Relaxed surfaces of ZrGeTe3 (Pnma)

Miller indices refer to the conventional cell with roughly a = 10.6 Å, b = 4.0 Å, c = 15.6 Å. A slab's termination, or an adsorbate's site, needn't be the most stable one. Unless it was free, the lattice is the bulk crystal's, which may come from another functional.

A (010) slab (8 Ge, 24 Te and 8 Zr atoms), relaxed in r2SCAN+rVV10 with the first 20 atoms held:
40
Lattice="10.4874 0 0 0 15.0735 0 0 0 21.0321" pbc="T T F"
Te 7.024 0.458 9.511
Zr 1.642 0.621 9.511
Te 2.98 3.185 9.511
Te 8.224 4.352 9.511
Zr 6.886 6.916 9.511
Te 1.78 7.079 9.511
Te 5.324 9.343 9.511
Ge 0.725 9.637 9.511
Ge 5.969 12.973 9.511
Te 0.08 13.267 9.511
Te 10.407 1.806 11.521
Ge 4.518 2.1 11.521
Ge 9.762 5.436 11.521
Te 5.163 5.73 11.521
Te 8.708 7.995 11.521
Zr 3.601 8.158 11.521
Te 2.264 10.722 11.521
Te 7.507 11.888 11.521
Zr 8.845 14.452 11.521
Te 3.464 14.615 11.521
Te 2.013 10.366 7.198
Te 7.256 12.244 7.198
Te 10.442 1.535 7.273
Te 5.198 6.002 7.273
Te 8.747 8.121 7.727
Te 3.503 14.49 7.727
Ge 4.564 1.768 7.798
Ge 9.808 5.768 7.798
Zr 3.6 8.177 7.783
Zr 8.844 14.433 7.783
Zr 1.644 0.64 13.249
Zr 6.887 6.897 13.249
Ge 0.68 9.305 13.234
Ge 5.923 13.305 13.234
Te 6.984 0.584 13.305
Te 1.741 6.953 13.305
Te 3.231 2.83 13.834
Te 8.475 4.707 13.834
Te 5.289 9.072 13.759
Te 0.046 13.538 13.759

A (010) slab (8 Ge, 24 Te and 8 Zr atoms), relaxed in r2SCAN+rVV10 with the first 20 atoms held:
40
Lattice="10.4874 0 0 0 15.0735 0 0 0 21.0321" pbc="T T F"
Te 2.013 10.366 5.948
Te 7.256 12.244 5.948
Te 10.442 1.535 6.023
Te 5.198 6.002 6.023
Ge 4.564 1.768 6.548
Ge 9.808 5.768 6.548
Te 8.747 8.121 6.477
Zr 3.6 8.177 6.533
Zr 8.844 14.433 6.533
Te 3.503 14.49 6.477
Te 7.024 0.458 8.261
Zr 1.642 0.621 8.261
Te 2.98 3.185 8.261
Te 8.224 4.352 8.261
Zr 6.886 6.916 8.261
Te 1.78 7.079 8.261
Te 5.324 9.343 8.261
Ge 0.725 9.637 8.261
Ge 5.969 12.973 8.261
Te 0.08 13.267 8.261
Te 10.333 1.858 10.275
Te 5.09 5.679 10.275
Te 8.696 8.078 10.334
Te 3.453 14.532 10.334
Zr 3.543 8.174 10.548
Te 2.182 10.653 10.486
Te 7.426 11.957 10.486
Zr 8.786 14.436 10.548
Ge 4.474 2.024 10.595
Ge 9.718 5.512 10.595
Zr 1.57 0.632 11.988
Zr 6.814 6.905 11.988
Ge 0.559 9.214 12.119
Ge 5.802 13.397 12.119
Te 6.927 0.669 12.214
Te 1.683 6.868 12.214
Te 5.241 9.033 12.706
Te 10.485 13.577 12.706
Te 3.107 2.761 12.81
Te 8.351 4.776 12.81

A (010) slab with CO added as an adsorbate (1 C, 8 Ge, 1 O, 24 Te and 8 Zr atoms), relaxed in r2SCAN+rVV10 with the first 20 atoms held:
42
Lattice="10.4874 0 0 0 15.0735 0 0 0 21.0321" pbc="T T F"
Te 2.013 10.366 5.948
Te 7.256 12.244 5.948
Te 10.442 1.535 6.023
Te 5.198 6.002 6.023
Ge 4.564 1.768 6.548
Ge 9.808 5.768 6.548
Te 8.747 8.121 6.477
Zr 3.6 8.177 6.533
Zr 8.844 14.433 6.533
Te 3.503 14.49 6.477
Te 7.024 0.458 8.261
Zr 1.642 0.621 8.261
Te 2.98 3.185 8.261
Te 8.224 4.352 8.261
Zr 6.886 6.916 8.261
Te 1.78 7.079 8.261
Te 5.324 9.343 8.261
Ge 0.725 9.637 8.261
Ge 5.969 12.973 8.261
Te 0.08 13.267 8.261
Te 10.336 1.859 10.277
Te 5.095 5.669 10.298
Te 3.453 14.533 10.333
Te 8.693 8.082 10.361
Ge 9.737 5.519 10.504
Zr 3.538 8.165 10.522
Te 2.15 10.633 10.494
Te 7.431 11.956 10.482
Zr 8.788 14.437 10.55
Ge 4.475 2.024 10.59
Zr 1.574 0.633 11.99
Zr 6.804 6.882 12.06
Ge 0.544 9.162 12.128
Ge 5.807 13.392 12.115
Te 6.927 0.665 12.216
Te 1.703 6.834 12.205
Te 5.258 9.139 12.588
Te 8.408 4.694 12.691
Te 0 13.58 12.707
Te 3.115 2.757 12.813
C 6.481 6.647 14.321
O 6.308 6.534 15.435

A (010) slab (8 Ge, 24 Te and 8 Zr atoms), relaxed in HSE06+D4 with the first 20 atoms held:
40
Lattice="10.4874 0 0 0 15.0735 0 0 0 21.0321" pbc="T T F"
Te 2.013 10.366 5.948
Te 7.256 12.244 5.948
Te 10.442 1.535 6.023
Te 5.198 6.002 6.023
Ge 4.564 1.768 6.548
Ge 9.808 5.768 6.548
Te 8.747 8.121 6.477
Zr 3.6 8.177 6.533
Zr 8.844 14.433 6.533
Te 3.503 14.49 6.477
Te 7.024 0.458 8.261
Zr 1.642 0.621 8.261
Te 2.98 3.185 8.261
Te 8.224 4.352 8.261
Zr 6.886 6.916 8.261
Te 1.78 7.079 8.261
Te 5.324 9.343 8.261
Ge 0.725 9.637 8.261
Ge 5.969 12.973 8.261
Te 0.08 13.267 8.261
Te 10.326 1.859 10.245
Te 5.082 5.678 10.245
Te 8.665 8.088 10.277
Te 3.421 14.522 10.277
Te 2.254 10.681 10.424
Te 7.498 11.929 10.424
Ge 4.468 2 10.492
Ge 9.711 5.536 10.492
Zr 3.56 8.188 10.481
Zr 8.803 14.423 10.481
Zr 1.569 0.627 11.941
Zr 6.812 6.91 11.941
Ge 0.631 9.292 12.107
Ge 5.874 13.318 12.107
Te 6.931 0.611 12.15
Te 1.687 6.926 12.15
Te 5.262 9.052 12.617
Te 0.019 13.558 12.617
Te 3.108 2.75 12.713
Te 8.351 4.787 12.713

A (010) slab with CO added as an adsorbate (1 C, 8 Ge, 1 O, 24 Te and 8 Zr atoms), relaxed in HSE06+D4 with the first 20 atoms held:
42
Lattice="10.4874 0 0 0 15.0735 0 0 0 21.0321" pbc="T T F"
Te 2.013 10.366 5.948
Te 7.256 12.244 5.948
Te 10.442 1.535 6.023
Te 5.198 6.002 6.023
Ge 4.564 1.768 6.548
Ge 9.808 5.768 6.548
Te 8.747 8.121 6.477
Zr 3.6 8.177 6.533
Zr 8.844 14.433 6.533
Te 3.503 14.49 6.477
Te 7.024 0.458 8.261
Zr 1.642 0.621 8.261
Te 2.98 3.185 8.261
Te 8.224 4.352 8.261
Zr 6.886 6.916 8.261
Te 1.78 7.079 8.261
Te 5.324 9.343 8.261
Ge 0.725 9.637 8.261
Ge 5.969 12.973 8.261
Te 0.08 13.267 8.261
Te 10.332 1.858 10.251
Te 5.086 5.664 10.257
Te 8.663 8.098 10.302
Te 3.422 14.517 10.279
Ge 9.726 5.546 10.43
Te 2.227 10.659 10.435
Te 7.499 11.931 10.423
Ge 4.474 1.992 10.496
Zr 3.562 8.174 10.46
Zr 8.806 14.425 10.482
Zr 1.57 0.62 11.949
Zr 6.801 6.887 11.994
Te 6.931 0.613 12.146
Te 1.71 6.885 12.14
Ge 0.616 9.238 12.114
Ge 5.867 13.319 12.097
Te 5.28 9.145 12.507
Te 8.391 4.714 12.614
Te 0.013 13.557 12.623
Te 3.118 2.734 12.726
C 6.473 6.649 14.259
O 6.301 6.534 15.366
